Relaxed surfaces of CuAlS2 (Cm)

Miller indices refer to the conventional cell with roughly a = 13.7 Å, b = 3.7 Å, c = 6.4 Å, beta = 117.8°. A slab's termination, or an adsorbate's site, needn't be the most stable one. Unless it was free, the lattice is the bulk crystal's, which may come from another functional.

A (010) slab (12 Al, 12 Cu and 24 S atoms), relaxed in r2SCAN+rVV10:
48
Lattice="6.3731 0 0 -0.0623 12.177 0 0 0 23.3899" pbc="T T F"
S 2.382 5.313 6.623
S 6.29 2.473 6.804
S 6.257 8.117 6.839
S 1.957 11.391 7.049
Cu 0.121 0.438 7.547
Cu 1.883 3.3 7.458
Al 0.598 6.1 7.523
Al 1.477 9.361 7.716
Al 5.364 2.904 8.717
Cu 2.893 6.021 8.696
Cu 5.403 9.08 8.759
Al 3.182 12.086 8.811
S 3.217 2.18 8.866
S 5.293 5.305 8.907
S 5.252 11.315 8.885
S 3.09 8.391 8.959
S 0.008 2.289 10.679
Cu 2.167 3.049 10.71
S 2.163 5.303 10.712
Cu 6.241 0.024 10.752
Al 0.083 6.002 10.798
S 6.307 8.28 10.771
S 2.029 11.364 10.773
Al 2.073 9.032 10.886
Al 5.29 2.944 12.504
S 3.151 2.192 12.619
S 5.247 5.275 12.617
Cu 3.023 6.113 12.638
Al 3.239 12.09 12.591
S 3.164 8.378 12.711
Cu 5.322 9.137 12.68
S 5.318 11.392 12.678
S 6.308 2.303 14.431
S 2.096 5.226 14.505
S -0.001 8.269 14.524
S 2.076 11.393 14.483
Cu 2.248 2.992 14.631
Al 0.026 5.998 14.579
Al 2.146 8.993 14.673
Cu 6.049 12.11 14.694
Al 4.694 3.273 15.674
Cu 3.277 6.526 15.843
Al 3.815 0.012 15.867
Cu 5.038 9.389 15.932
S 5.175 5.303 16.341
S 3.101 2.028 16.55
S 3.072 8.561 16.585
S 5.537 11.401 16.767

A (010) slab (18 Al, 18 Cu and 36 S atoms), relaxed in r2SCAN+rVV10 with the first 24 atoms held:
72
Lattice="6.3731 0 0 -0.0623 12.177 0 0 0 28.9399" pbc="T T F"
S 3.162 2.178 12.62
Al 5.235 3.011 12.62
S 5.26 5.328 12.62
Cu 3.044 6.206 12.62
S 3.111 8.466 12.62
Cu 5.292 9.152 12.62
S 5.313 11.39 12.62
Al 3.276 12.11 12.62
Cu 6.262 0.118 14.47
S 6.329 2.377 14.47
Cu 2.136 3.064 14.47
S 2.158 5.301 14.47
Al 0.121 6.021 14.47
S 6.318 8.267 14.47
Al 2.017 9.099 14.47
S 2.043 11.416 14.47
S 3.162 2.178 16.32
Al 5.235 3.011 16.32
S 5.26 5.328 16.32
Cu 3.044 6.206 16.32
S 3.111 8.466 16.32
Cu 5.292 9.152 16.32
S 5.313 11.39 16.32
Al 3.276 12.11 16.32
S 2.388 5.369 6.612
S 6.23 8.137 6.804
S 6.285 2.539 6.857
S 1.937 11.444 7.029
Cu 1.891 3.367 7.469
Al 0.584 6.125 7.501
Cu 0.116 0.491 7.554
Al 1.445 9.406 7.656
Cu 2.883 6.049 8.699
Cu 5.37 9.123 8.711
Al 5.36 2.929 8.781
S 5.225 11.352 8.847
Al 3.158 12.133 8.805
S 3.204 2.224 8.874
S 5.289 5.341 8.908
S 3.054 8.434 8.906
Cu 6.215 0.085 10.702
Cu 2.147 3.063 10.732
S 2.182 5.328 10.719
S 6.278 8.301 10.722
S 6.345 2.352 10.769
Al 0.104 6.027 10.77
Al 2.014 9.125 10.793
S 2.012 11.434 10.774
Al 2.014 9.125 18.147
Cu 6.215 0.085 18.237
S 6.345 2.352 18.17
Cu 2.147 3.063 18.208
S 2.182 5.328 18.221
Al 0.104 6.027 18.17
S 6.278 8.301 18.217
S 2.012 11.434 18.166
S 5.289 5.341 20.032
S 3.054 8.434 20.034
S 3.204 2.224 20.066
S 5.225 11.352 20.092
Al 3.158 12.133 20.135
Al 5.36 2.929 20.159
Cu 2.883 6.049 20.241
Cu 5.37 9.123 20.229
Al 1.445 9.406 21.284
Cu 0.116 0.491 21.385
Al 0.584 6.125 21.439
Cu 1.891 3.367 21.47
S 1.937 11.444 21.91
S 6.285 2.539 22.083
S 6.23 8.137 22.136
S 2.388 5.369 22.327
